Relaxed structures from a DFT study of cyclo[C(CH3)CH2CH2CHCH] adsorbed on Ir(211)

They can include metastable forms and reference structures, such as a clean host or a free molecule. Learned potentials proposed many of the starting structures, and made any amorphous part.

A slab (C6H9Ir72), relaxed in rev-vdW-DF2 with the first 36 atoms held:
87
Lattice="10.5678 0 0 -2.1136 10.3543 0 0 0 25" pbc="T T F"
Ir 9.511 0.863 6
Ir 7.397 2.589 6
Ir 5.284 4.314 6
Ir 3.17 6.04 6
Ir 1.057 7.766 6
Ir -1.057 9.492 6
Ir 3.523 0 6.788
Ir 1.409 1.726 6.788
Ir -0.705 3.451 6.788
Ir 7.75 5.177 6.788
Ir 5.636 6.903 6.788
Ir 3.523 8.629 6.788
Ir 5.988 0.863 7.575
Ir 3.875 2.589 7.575
Ir 1.761 4.314 7.575
Ir -0.352 6.04 7.575
Ir 8.102 7.766 7.575
Ir 5.988 9.492 7.575
Ir 0 0 8.363
Ir 8.454 1.726 8.363
Ir 6.341 3.451 8.363
Ir 4.227 5.177 8.363
Ir 2.114 6.903 8.363
Ir 0 8.629 8.363
Ir 2.466 0.863 9.151
Ir 0.352 2.589 9.151
Ir 8.806 4.314 9.151
Ir 6.693 6.04 9.151
Ir 4.579 7.766 9.151
Ir 2.466 9.492 9.151
Ir 7.045 0 9.938
Ir 4.932 1.726 9.938
Ir 2.818 3.451 9.938
Ir 0.705 5.177 9.938
Ir -1.409 6.903 9.938
Ir 7.045 8.629 9.938
Ir 9.496 0.844 10.716
Ir 7.384 2.571 10.72
Ir 5.268 4.296 10.72
Ir 3.157 6.015 10.722
Ir 1.042 7.744 10.718
Ir -1.075 9.476 10.714
Ir 1.39 1.707 11.456
Ir 9.848 3.425 11.458
Ir 7.733 5.156 11.455
Ir 5.619 6.877 11.456
Ir 3.505 8.603 11.456
Ir 1.385 10.326 11.456
Ir 5.995 0.872 12.253
Ir 3.876 2.602 12.261
Ir 1.741 4.334 12.29
Ir -0.341 6.046 12.271
Ir 8.119 7.776 12.264
Ir 5.995 9.494 12.255
Ir 6.344 3.454 13.148
Ir 2.12 6.912 13.126
Ir -0.002 8.625 13.128
Ir -2.112 10.35 13.143
Ir 8.456 1.726 13.153
Ir 4.23 5.181 13.152
Ir 2.457 0.841 13.776
Ir 0.342 2.553 13.775
Ir 8.796 4.291 13.771
Ir 6.687 6.031 13.78
Ir 4.563 7.754 13.776
Ir 2.46 9.484 13.775
Ir 4.872 1.651 14.501
Ir 2.778 3.352 14.497
Ir 9.084 6.816 14.549
Ir 6.968 8.569 14.5
Ir 4.873 10.279 14.502
Ir 0.687 5.13 14.577
H 1.448 7.078 16.328
C 0.558 6.444 16.378
H -0.273 9.147 16.361
C -0.795 7.038 16.54
H 9.239 3.95 16.64
C 0.565 5.056 16.738
C -0.854 8.479 17.013
H 8.676 8.849 17.037
H 1.465 4.583 17.137
H 7.936 5.936 17.146
C -0.805 4.669 17.293
C 9.003 6.011 17.403
H -0.445 8.55 18.039
H -0.699 4.181 18.274
H 9.054 6.378 18.447

A slab (C6H9Ir72), relaxed in rev-vdW-DF2 with the first 36 atoms held:
87
Lattice="10.5678 0 0 -2.1136 10.3543 0 0 0 25" pbc="T T F"
Ir 9.511 0.863 6
Ir 7.397 2.589 6
Ir 5.284 4.314 6
Ir 3.17 6.04 6
Ir 1.057 7.766 6
Ir -1.057 9.492 6
Ir 3.523 0 6.788
Ir 1.409 1.726 6.788
Ir -0.705 3.451 6.788
Ir 7.75 5.177 6.788
Ir 5.636 6.903 6.788
Ir 3.523 8.629 6.788
Ir 5.988 0.863 7.575
Ir 3.875 2.589 7.575
Ir 1.761 4.314 7.575
Ir -0.352 6.04 7.575
Ir 8.102 7.766 7.575
Ir 5.988 9.492 7.575
Ir 0 0 8.363
Ir 8.454 1.726 8.363
Ir 6.341 3.451 8.363
Ir 4.227 5.177 8.363
Ir 2.114 6.903 8.363
Ir 0 8.629 8.363
Ir 2.466 0.863 9.151
Ir 0.352 2.589 9.151
Ir 8.806 4.314 9.151
Ir 6.693 6.04 9.151
Ir 4.579 7.766 9.151
Ir 2.466 9.492 9.151
Ir 7.045 0 9.938
Ir 4.932 1.726 9.938
Ir 2.818 3.451 9.938
Ir 0.705 5.177 9.938
Ir -1.409 6.903 9.938
Ir 7.045 8.629 9.938
Ir 9.498 0.845 10.716
Ir 7.383 2.572 10.719
Ir 5.269 4.296 10.718
Ir 3.156 6.018 10.718
Ir 1.04 7.745 10.717
Ir -1.076 9.473 10.717
Ir 1.386 1.705 11.454
Ir 9.849 3.428 11.453
Ir 7.733 5.156 11.46
Ir 5.621 6.878 11.451
Ir 3.504 8.604 11.45
Ir 1.387 10.33 11.453
Ir 5.995 0.871 12.249
Ir 3.874 2.6 12.258
Ir 1.743 4.33 12.284
Ir -0.35 6.04 12.287
Ir 8.126 7.76 12.288
Ir 5.996 9.494 12.25
Ir 4.221 5.178 13.145
Ir 2.119 6.912 13.115
Ir 0.001 8.627 13.123
Ir 8.455 10.346 13.146
Ir 8.455 1.724 13.152
Ir 6.342 3.453 13.153
Ir 2.456 0.843 13.772
Ir 0.342 2.55 13.778
Ir 8.793 4.274 13.76
Ir 6.653 6.03 13.774
Ir 4.558 7.753 13.774
Ir 2.46 9.482 13.769
Ir 4.872 1.65 14.499
Ir 2.781 3.352 14.493
Ir 6.948 8.586 14.499
Ir 4.872 10.281 14.498
Ir 0.705 5.129 14.572
Ir 9.115 6.875 14.585
H 8.242 6.134 16.084
C 0.858 6.363 16.346
H 0.527 9.18 16.301
H 1.853 6.81 16.403
C -0.359 7.216 16.395
C 0.534 5.014 16.724
H -1.183 9.184 16.789
H 9.096 4.115 16.928
C 9.087 6.332 16.902
C -0.233 8.637 16.881
H 1.284 4.339 17.142
C -0.877 4.971 17.283
H 8.463 6.827 17.66
H 0.078 8.641 17.943
H -0.828 4.904 18.386

A slab (C6H9Ir72), relaxed in rev-vdW-DF2 with the first 36 atoms held:
87
Lattice="10.5678 0 0 -2.1136 10.3543 0 0 0 25" pbc="T T F"
Ir 9.511 0.863 6
Ir 7.397 2.589 6
Ir 5.284 4.314 6
Ir 3.17 6.04 6
Ir 1.057 7.766 6
Ir -1.057 9.492 6
Ir 3.523 0 6.788
Ir 1.409 1.726 6.788
Ir -0.705 3.451 6.788
Ir 7.75 5.177 6.788
Ir 5.636 6.903 6.788
Ir 3.523 8.629 6.788
Ir 5.988 0.863 7.575
Ir 3.875 2.589 7.575
Ir 1.761 4.314 7.575
Ir -0.352 6.04 7.575
Ir 8.102 7.766 7.575
Ir 5.988 9.492 7.575
Ir 0 0 8.363
Ir 8.454 1.726 8.363
Ir 6.341 3.451 8.363
Ir 4.227 5.177 8.363
Ir 2.114 6.903 8.363
Ir 0 8.629 8.363
Ir 2.466 0.863 9.151
Ir 0.352 2.589 9.151
Ir 8.806 4.314 9.151
Ir 6.693 6.04 9.151
Ir 4.579 7.766 9.151
Ir 2.466 9.492 9.151
Ir 7.045 0 9.938
Ir 4.932 1.726 9.938
Ir 2.818 3.451 9.938
Ir 0.705 5.177 9.938
Ir -1.409 6.903 9.938
Ir 7.045 8.629 9.938
Ir 9.489 0.845 10.717
Ir 7.383 2.569 10.716
Ir 5.269 4.296 10.721
Ir 3.154 6.022 10.716
Ir 1.044 7.742 10.716
Ir -1.073 9.472 10.717
Ir 1.385 1.7 11.456
Ir 9.845 3.431 11.453
Ir 7.73 5.154 11.456
Ir 5.617 6.879 11.455
Ir 3.506 8.606 11.453
Ir 1.389 10.326 11.455
Ir 5.999 0.865 12.258
Ir 3.881 2.596 12.252
Ir 1.764 4.323 12.255
Ir -0.366 6.068 12.292
Ir 8.112 7.777 12.272
Ir 6.021 9.481 12.292
Ir 0.002 0.003 13.127
Ir 8.46 1.73 13.146
Ir 6.342 3.447 13.149
Ir 4.222 5.176 13.15
Ir 2.118 6.907 13.149
Ir 0.004 8.632 13.122
Ir 2.464 0.86 13.772
Ir 0.343 2.573 13.775
Ir 8.799 4.288 13.778
Ir 6.668 6.011 13.757
Ir 4.554 7.75 13.774
Ir 2.451 9.48 13.774
Ir 4.872 1.654 14.5
Ir 2.757 3.381 14.501
Ir 0.664 5.088 14.499
Ir 4.852 10.303 14.497
Ir 9.113 6.818 14.558
Ir 6.961 8.571 14.575
H 0.076 9.207 16.042
H 0.299 0.317 16.124
C -1.211 7.495 16.548
C 7.897 7.581 16.539
C 7.438 8.97 16.609
H 7.258 6.747 16.835
C -0.66 8.901 16.802
C -1.888 9.844 16.846
H -0.756 6.669 17.105
H 5.825 10.305 17.158
H 5.399 8.574 17.272
C 6.207 9.302 17.424
H -0.128 8.904 17.768
H -1.984 10.308 17.843
H 6.463 9.325 18.501

A slab (C6H9Ir72), relaxed in rev-vdW-DF2 with the first 36 atoms held:
87
Lattice="10.5678 0 0 -2.1136 10.3543 0 0 0 25" pbc="T T F"
Ir 9.511 0.863 6
Ir 7.397 2.589 6
Ir 5.284 4.314 6
Ir 3.17 6.04 6
Ir 1.057 7.766 6
Ir -1.057 9.492 6
Ir 3.523 0 6.788
Ir 1.409 1.726 6.788
Ir -0.705 3.451 6.788
Ir 7.75 5.177 6.788
Ir 5.636 6.903 6.788
Ir 3.523 8.629 6.788
Ir 5.988 0.863 7.575
Ir 3.875 2.589 7.575
Ir 1.761 4.314 7.575
Ir -0.352 6.04 7.575
Ir 8.102 7.766 7.575
Ir 5.988 9.492 7.575
Ir 0 0 8.363
Ir 8.454 1.726 8.363
Ir 6.341 3.451 8.363
Ir 4.227 5.177 8.363
Ir 2.114 6.903 8.363
Ir 0 8.629 8.363
Ir 2.466 0.863 9.151
Ir 0.352 2.589 9.151
Ir 8.806 4.314 9.151
Ir 6.693 6.04 9.151
Ir 4.579 7.766 9.151
Ir 2.466 9.492 9.151
Ir 7.045 0 9.938
Ir 4.932 1.726 9.938
Ir 2.818 3.451 9.938
Ir 0.705 5.177 9.938
Ir -1.409 6.903 9.938
Ir 7.045 8.629 9.938
Ir 9.498 0.845 10.72
Ir 7.382 2.57 10.719
Ir 5.271 4.29 10.721
Ir 3.155 6.019 10.718
Ir 1.039 7.75 10.715
Ir -1.071 9.472 10.717
Ir 1.394 1.699 11.457
Ir 9.846 3.429 11.455
Ir 7.734 5.151 11.456
Ir 5.618 6.877 11.456
Ir 3.499 8.6 11.455
Ir 1.39 10.335 11.456
Ir 5.986 0.877 12.266
Ir 3.855 2.609 12.29
Ir 1.77 4.321 12.264
Ir -0.336 6.05 12.262
Ir 8.109 7.768 12.255
Ir 5.995 9.501 12.253
Ir 8.46 1.728 13.148
Ir 6.346 3.456 13.148
Ir 4.232 5.183 13.126
Ir 2.111 6.899 13.134
Ir 0.002 8.623 13.147
Ir 0.002 -0.001 13.154
Ir 2.454 0.826 13.774
Ir 0.346 2.564 13.769
Ir 8.802 4.305 13.782
Ir 6.679 6.027 13.777
Ir 4.574 7.755 13.774
Ir 2.457 9.467 13.775
Ir 4.899 1.628 14.497
Ir 0.637 5.084 14.545
Ir 9.084 6.841 14.499
Ir 6.987 8.553 14.501
Ir 4.877 10.275 14.501
Ir 2.805 3.408 14.584
H 3.622 5.371 16.3
C 2.746 4.72 16.369
C 1.376 5.263 16.509
H 0.923 2.197 16.701
C 2.801 3.339 16.766
H 1.307 6.324 16.786
H 4.958 3.151 16.939
H 4.054 1.619 17.181
H -0.427 4.153 17.189
C 1.433 2.942 17.333
C 4.038 2.71 17.354
C 0.64 4.267 17.426
H 1.56 2.477 18.325
H 4.057 2.858 18.451
H 0.699 4.663 18.457

A slab (C6H9Ir72), relaxed in rev-vdW-DF2 with the first 36 atoms held:
87
Lattice="10.5678 0 0 -2.1136 10.3543 0 0 0 25" pbc="T T F"
Ir 9.511 0.863 6
Ir 7.397 2.589 6
Ir 5.284 4.314 6
Ir 3.17 6.04 6
Ir 1.057 7.766 6
Ir -1.057 9.492 6
Ir 3.523 0 6.788
Ir 1.409 1.726 6.788
Ir -0.705 3.451 6.788
Ir 7.75 5.177 6.788
Ir 5.636 6.903 6.788
Ir 3.523 8.629 6.788
Ir 5.988 0.863 7.575
Ir 3.875 2.589 7.575
Ir 1.761 4.314 7.575
Ir -0.352 6.04 7.575
Ir 8.102 7.766 7.575
Ir 5.988 9.492 7.575
Ir 0 0 8.363
Ir 8.454 1.726 8.363
Ir 6.341 3.451 8.363
Ir 4.227 5.177 8.363
Ir 2.114 6.903 8.363
Ir 0 8.629 8.363
Ir 2.466 0.863 9.151
Ir 0.352 2.589 9.151
Ir 8.806 4.314 9.151
Ir 6.693 6.04 9.151
Ir 4.579 7.766 9.151
Ir 2.466 9.492 9.151
Ir 7.045 0 9.938
Ir 4.932 1.726 9.938
Ir 2.818 3.451 9.938
Ir 0.705 5.177 9.938
Ir -1.409 6.903 9.938
Ir 7.045 8.629 9.938
Ir 9.498 0.845 10.716
Ir 7.383 2.572 10.719
Ir 5.269 4.295 10.717
Ir 3.157 6.018 10.717
Ir 1.04 7.746 10.717
Ir -1.076 9.473 10.718
Ir 1.387 1.705 11.455
Ir 9.849 3.428 11.452
Ir 7.733 5.155 11.461
Ir 5.623 6.878 11.451
Ir 3.504 8.604 11.451
Ir 1.388 10.331 11.453
Ir 5.995 0.872 12.249
Ir 3.87 2.601 12.263
Ir 1.745 4.33 12.282
Ir -0.352 6.041 12.281
Ir 8.126 7.758 12.286
Ir 5.997 9.495 12.25
Ir 4.224 5.18 13.142
Ir 2.12 6.91 13.112
Ir 0.004 8.63 13.124
Ir 8.454 10.347 13.148
Ir 8.455 1.725 13.15
Ir 6.342 3.454 13.154
Ir 2.457 0.84 13.774
Ir 0.341 2.55 13.777
Ir 8.793 4.276 13.761
Ir 6.656 6.029 13.775
Ir 4.56 7.753 13.773
Ir 2.459 9.481 13.77
Ir 4.876 1.646 14.5
Ir 2.788 3.356 14.494
Ir 6.949 8.585 14.499
Ir 4.872 10.28 14.498
Ir 0.703 5.127 14.571
Ir 9.122 6.877 14.58
H 8.281 6.194 16.13
C 0.929 6.356 16.327
C -0.281 7.205 16.334
H 1.932 6.788 16.371
H -0.193 8.271 16.559
C 0.595 5.015 16.744
H 2.582 4.152 16.924
C 9.159 6.388 16.912
H 9.135 4.171 16.966
H 1.242 3.029 17.304
C -0.823 5.023 17.305
C 1.578 4.073 17.387
H 8.577 6.917 17.68
H -0.764 4.966 18.409
H 1.693 4.308 18.463
